Relaxed surfaces of Ga2P2ClH (Pmn21)

Miller indices refer to the conventional cell with roughly a = 3.9 Å, b = 11.2 Å, c = 5.4 Å. A slab's termination, or an adsorbate's site, needn't be the most stable one. Unless it was free, the lattice is the bulk crystal's, which may come from another functional.

A (010) slab (2 Cl, 4 Ga, 2 H and 4 P atoms), relaxed in r2SCAN+rVV10:
12
Lattice="3.8667 0 0 0 5.4391 0 0 0 23.1896" pbc="T T F"
Cl 1.933 3.997 6.946
H 0 0.573 7.612
Ga 1.933 2.718 8.703
P 0 1.386 8.765
P 1.933 4.049 10.642
Ga 0 5.395 10.635
P 0 1.329 12.547
Ga 1.933 2.675 12.555
P 1.933 4.106 14.424
Ga 0 5.437 14.487
H 1.933 3.292 15.578
Cl 0 1.277 16.244

A (010) slab (4 Cl, 8 Ga, 4 H and 8 P atoms), relaxed in r2SCAN+rVV10 with the first 16 atoms held:
24
Lattice="3.8667 0 0 0 5.4391 0 0 0 34.4305" pbc="T T F"
P 1.933 4.043 10.638
Ga 0 5.392 10.638
P 0 1.324 12.552
Ga 1.933 2.672 12.552
P 1.933 4.098 14.427
Ga 0 5.425 14.49
H 1.933 3.281 15.577
Cl 0 1.318 16.22
Cl 1.933 4.037 18.211
H 0 0.561 18.854
Ga 1.933 2.705 19.941
P 0 1.378 20.004
P 1.933 4.043 21.879
Ga 0 5.392 21.878
P 0 1.324 23.793
Ga 1.933 2.672 23.793
Cl 1.933 3.987 6.94
H 0 0.56 7.614
Ga 1.933 2.709 8.699
P 0 1.377 8.764
P 1.933 4.097 25.667
Ga 0 5.429 25.732
H 1.933 3.279 26.817
Cl 0 1.267 27.49
